Relaxed structures: Fm-3m HfO2(111) on Cmce LaOS(110)

4 cells of HfO2(111) on 1 of LaOS(110), with [1-21] along [001]; the film is strained by +1.5% and −4.0% in the plane and +1.8% along its normal. The learned potential PET-MAD placed the film on the substrate, for up to three pairs of terminations. DFT then relaxed up to 6 Å on each side of the interface, with the rest of the substrate held and the rest of the film rigid, and the same atoms of each slab alone.

The strained slab of Fm-3m HfO2(111) alone (28 Hf and 56 O atoms), relaxed in r2SCAN+rVV10:
84
Lattice="5.9226 0 0 0 7.23 0 0 0 33.6" pbc="T T F"
O 1.298 1.247 7.121
O 4.258 3.054 7.12
O 1.298 4.861 7.12
O 4.258 6.671 7.12
Hf 5.29 1.247 7.944
Hf 2.329 3.057 7.944
Hf 5.292 4.862 7.945
Hf 2.33 6.673 7.944
O 3.27 1.248 8.7
O 0.308 3.055 8.699
O 3.271 4.863 8.699
O 0.308 6.669 8.699
O 5.339 1.247 10.104
O 2.377 3.056 10.103
O 5.339 4.863 10.104
O 2.377 6.67 10.104
Hf 3.35 1.248 10.866
Hf 0.389 3.055 10.866
Hf 3.35 4.863 10.866
Hf 0.389 6.67 10.866
O 1.367 1.248 11.624
O 4.328 3.055 11.624
O 1.367 4.863 11.624
O 4.328 6.671 11.624
O 3.433 1.248 13.086
O 0.472 3.056 13.086
O 3.433 4.863 13.086
O 0.472 6.671 13.086
Hf 1.438 1.249 13.841
Hf 4.399 3.056 13.841
Hf 1.438 4.864 13.841
Hf 4.399 6.671 13.841
O 5.366 1.248 14.595
O 2.405 3.056 14.595
O 5.366 4.863 14.595
O 2.405 6.671 14.595
O 1.459 1.248 16.046
O 4.42 3.056 16.046
O 1.459 4.863 16.046
O 4.42 6.671 16.046
Hf 5.386 1.249 16.802
Hf 2.425 3.056 16.802
Hf 5.386 4.864 16.802
Hf 2.425 6.671 16.802
O 3.392 1.248 17.555
O 0.431 3.056 17.555
O 3.392 4.863 17.555
O 0.431 6.671 17.555
O 5.407 1.248 19.007
O 2.446 3.056 19.007
O 5.407 4.863 19.007
O 2.446 6.671 19.007
Hf 3.412 1.249 19.762
Hf 0.451 3.056 19.762
Hf 3.412 4.864 19.762
Hf 0.451 6.671 19.762
O 1.418 1.248 20.515
O 4.379 3.056 20.515
O 1.418 4.863 20.515
O 4.379 6.671 20.515
O 3.48 1.247 21.977
O 0.519 3.055 21.977
O 3.48 4.862 21.977
O 0.519 6.67 21.977
Hf 1.498 1.247 22.733
Hf 4.459 3.054 22.733
Hf 1.498 4.862 22.733
Hf 4.459 6.669 22.733
O 5.429 1.247 23.495
O 2.468 3.055 23.495
O 5.429 4.862 23.495
O 2.468 6.67 23.495
O 1.575 1.246 24.898
O 4.536 3.054 24.898
O 1.575 4.861 24.898
O 4.536 6.669 24.898
Hf 5.472 1.244 25.652
Hf 2.511 3.051 25.652
Hf 5.472 4.859 25.652
Hf 2.511 6.666 25.652
O 3.545 1.248 26.482
O 0.584 3.056 26.482
O 3.545 4.863 26.482
O 0.584 6.671 26.482
